Relaxed structures: P63/m Si3N4(0001) on R-3m NaLuS2(0001)

1 cell of Si3N4(0001) on 4 of NaLuS2(0001), with [2-1-10] along [1-210]; the film is strained by +1.8% and +1.8% in the plane and −0.5% along its normal. The learned potential PET-MAD placed the film on the substrate, for up to three pairs of terminations. DFT then relaxed up to 6 Å on each side of the interface, with the rest of the substrate held and the rest of the film rigid, and the same atoms of each slab alone.

The interface (12 Lu, 52 N, 12 Na, 24 S and 39 Si atoms), relaxed in r2SCAN+rVV10:
139
Lattice="-7.7297 0 0 3.8648 -6.6941 0 0 0 50.4" pbc="T T F"
Na -1.958 -3.361 6.543
Na -3.891 -0.014 6.543
S 0.003 -4.46 7.912
S -1.93 -1.113 7.912
S -3.872 -4.465 7.954
S -5.805 -1.118 7.954
Lu -1.957 -5.589 9.44
Lu 1.946 -5.572 9.411
Lu -3.889 -2.242 9.44
Lu 0.013 -2.224 9.411
S 0.012 -6.685 10.908
S 1.918 -3.354 10.914
S -1.921 -3.338 10.908
S -0.014 -0.007 10.914
Na -3.865 -4.463 12.689
Na 0 -4.463 12.689
Na -5.797 -1.116 12.689
Na -1.932 -1.116 12.689
S -1.932 -5.578 14.48
S 1.932 -5.578 14.48
S -3.865 -2.231 14.48
S 0 -2.231 14.48
Lu -1.932 -3.347 15.958
Lu 1.932 -3.347 15.958
Lu -3.865 0 15.958
Lu 0 0 15.958
S -3.865 -4.463 17.437
S 0 -4.463 17.437
S -5.797 -1.116 17.437
S -1.932 -1.116 17.437
Na -1.932 -5.578 19.228
Na 1.932 -5.578 19.228
Na -3.865 -2.231 19.228
Na 0 -2.231 19.228
S 0.041 -6.684 21.032
S -3.839 -6.647 21.004
S 1.954 -3.399 21.008
S -2.006 -3.339 21.042
Lu -5.751 -1.142 22.43
Lu -0.064 -4.431 22.484
Lu -1.855 -1.081 22.5
Lu -3.893 -4.472 22.559
S 0.117 -2.208 23.677
S -2.111 -5.764 24.019
S 1.78 -5.417 24.048
S -3.643 -2.272 24.081
Na -1.256 -2.511 25.614
Na -4.04 -0.069 25.814
N -4.03 -4.531 26.272
Si -2.554 -5.399 26.444
Si 2.211 -5.397 26.413
Si -4.094 -2.816 26.447
N -5.501 -2.016 26.402
N -1.139 -4.588 26.462
N -1.654 -0.337 26.451
N -2.665 -6.521 27.781
N 1.288 -4.747 27.777
Si -0.332 -4.06 27.824
N -3.034 -2.321 27.772
N -0.211 -2.305 27.804
Si -6.34 -1.584 27.773
Si -1.618 -1.247 27.857
N -4.038 -4.527 29.247
Si -2.618 -5.561 29.26
Si 2.09 -5.234 29.264
N -1.173 -4.572 29.286
Si -3.879 -2.78 29.256
N -5.468 -2.04 29.262
N -1.641 -0.287 29.306
N -2.629 -6.544 30.704
N 1.233 -4.744 30.706
Si -0.374 -4.038 30.72
N -3.021 -2.289 30.7
N -0.187 -2.298 30.717
Si -6.31 -1.596 30.707
Si -1.596 -1.264 30.727
Si -2.644 -5.574 32.154
Si 2.072 -5.222 32.155
N -4.049 -4.528 32.154
N -1.221 -4.547 32.156
Si -3.846 -2.789 32.154
N -5.449 -2.07 32.154
N -1.613 -0.275 32.156
N -2.618 -6.55 33.598
N 1.214 -4.756 33.599
Si -0.388 -4.038 33.6
N -3.012 -2.279 33.598
N -0.185 -2.299 33.599
Si -6.306 -1.603 33.597
Si -1.588 -1.251 33.599
Si -2.644 -5.574 35.041
Si 2.072 -5.222 35.043
N -4.049 -4.528 35.042
N -1.221 -4.547 35.043
Si -3.846 -2.789 35.042
N -5.449 -2.07 35.041
N -1.613 -0.275 35.043
N -2.618 -6.55 36.485
N 1.214 -4.756 36.486
Si -0.388 -4.038 36.487
N -3.012 -2.279 36.485
N -0.185 -2.299 36.486
Si -6.306 -1.603 36.484
Si -1.588 -1.251 36.487
Si -2.644 -5.574 37.929
Si 2.072 -5.222 37.93
N -4.049 -4.528 37.929
N -1.221 -4.547 37.931
Si -3.846 -2.789 37.929
N -5.449 -2.07 37.928
N -1.613 -0.275 37.93
N -2.627 -6.546 39.362
N 1.22 -4.751 39.363
Si -0.385 -4.035 39.377
N -3.014 -2.287 39.362
N -0.184 -2.298 39.373
Si -6.311 -1.599 39.374
Si -1.589 -1.257 39.376
Si -2.613 -5.561 40.779
Si 2.066 -5.258 40.78
N -1.179 -4.56 40.826
N -4.051 -4.528 40.848
Si -3.876 -2.767 40.778
N -5.46 -2.026 40.824
N -1.648 -0.306 40.826
N -2.694 -6.524 42.247
N 1.271 -4.702 42.247
N -3 -2.357 42.246
Si -0.372 -4.029 42.344
N -0.185 -2.298 42.299
Si -6.322 -1.591 42.342
Si -1.593 -1.273 42.344
Si 2.241 -5.42 43.448
Si -4.104 -2.839 43.449
Si -2.56 -5.33 43.452
N -1.211 -4.512 43.716
N -5.483 -2.075 43.715
N -1.599 -0.303 43.715
N -4.051 -4.531 43.9

The strained slab of P63/m Si3N4(0001) alone (52 N and 39 Si atoms), relaxed in r2SCAN+rVV10:
91
Lattice="-7.7297 0 0 3.8648 -6.6941 0 0 0 30.72" pbc="T T F"
N -4.043 -4.522 6.476
N -1.208 -4.512 6.683
N -5.469 -2.073 6.683
N -1.587 -0.287 6.684
Si 2.242 -5.4 6.925
Si -2.56 -5.334 6.925
Si -4.08 -2.832 6.925
N -2.677 -6.519 8.145
N 1.275 -4.706 8.146
Si -0.364 -4.025 8.055
N -2.997 -2.341 8.146
N -0.178 -2.291 8.093
Si -6.312 -1.585 8.055
Si -1.587 -1.262 8.055
Si -2.607 -5.554 9.613
Si 2.076 -5.25 9.613
N -1.173 -4.552 9.573
N -4.043 -4.523 9.552
Si -3.867 -2.764 9.613
N -5.451 -2.023 9.572
N -1.638 -0.298 9.573
N -2.621 -6.541 11.034
N 1.229 -4.745 11.036
Si -0.377 -4.029 11.02
N -3.005 -2.283 11.035
N -0.177 -2.292 11.028
Si -6.303 -1.596 11.019
Si -1.582 -1.25 11.02
Si -2.636 -5.569 12.472
Si 2.079 -5.216 12.473
N -4.042 -4.523 12.472
N -1.214 -4.541 12.474
Si -3.838 -2.784 12.472
N -5.441 -2.065 12.471
N -1.605 -0.269 12.473
N -2.611 -6.545 13.915
N 1.222 -4.75 13.916
Si -0.381 -4.033 13.917
N -3.005 -2.274 13.915
N -0.177 -2.293 13.916
Si -6.299 -1.597 13.915
Si -1.581 -1.246 13.917
Si -2.636 -5.569 15.359
Si 2.079 -5.216 15.36
N -4.042 -4.523 15.359
N -1.214 -4.541 15.361
Si -3.838 -2.784 15.359
N -5.441 -2.065 15.358
N -1.605 -0.269 15.361
N -2.611 -6.545 16.803
N 1.222 -4.75 16.804
Si -0.381 -4.033 16.805
N -3.005 -2.274 16.803
N -0.177 -2.293 16.804
Si -6.299 -1.597 16.802
Si -1.581 -1.246 16.804
Si -2.636 -5.569 18.246
Si 2.079 -5.216 18.248
N -4.042 -4.523 18.247
N -1.214 -4.541 18.248
Si -3.838 -2.784 18.247
N -5.441 -2.065 18.246
N -1.605 -0.269 18.248
N -2.619 -6.54 19.68
N 1.228 -4.746 19.681
Si -0.377 -4.029 19.695
N -3.007 -2.282 19.68
N -0.177 -2.293 19.69
Si -6.304 -1.594 19.692
Si -1.582 -1.252 19.694
Si -2.605 -5.555 21.097
Si 2.073 -5.252 21.098
N -1.172 -4.555 21.143
Si -3.869 -2.761 21.095
N -5.453 -2.02 21.141
N -1.641 -0.301 21.144
N -4.043 -4.522 21.166
N -2.686 -6.519 22.564
N 1.278 -4.697 22.565
N -2.993 -2.352 22.563
N -0.178 -2.292 22.617
Si -0.364 -4.024 22.662
Si -6.314 -1.586 22.66
Si -1.585 -1.268 22.662
Si 2.248 -5.415 23.766
Si -2.553 -5.324 23.77
Si -4.096 -2.834 23.767
N -1.204 -4.506 24.034
N -5.475 -2.07 24.032
N -1.591 -0.297 24.032
N -4.043 -4.525 24.218
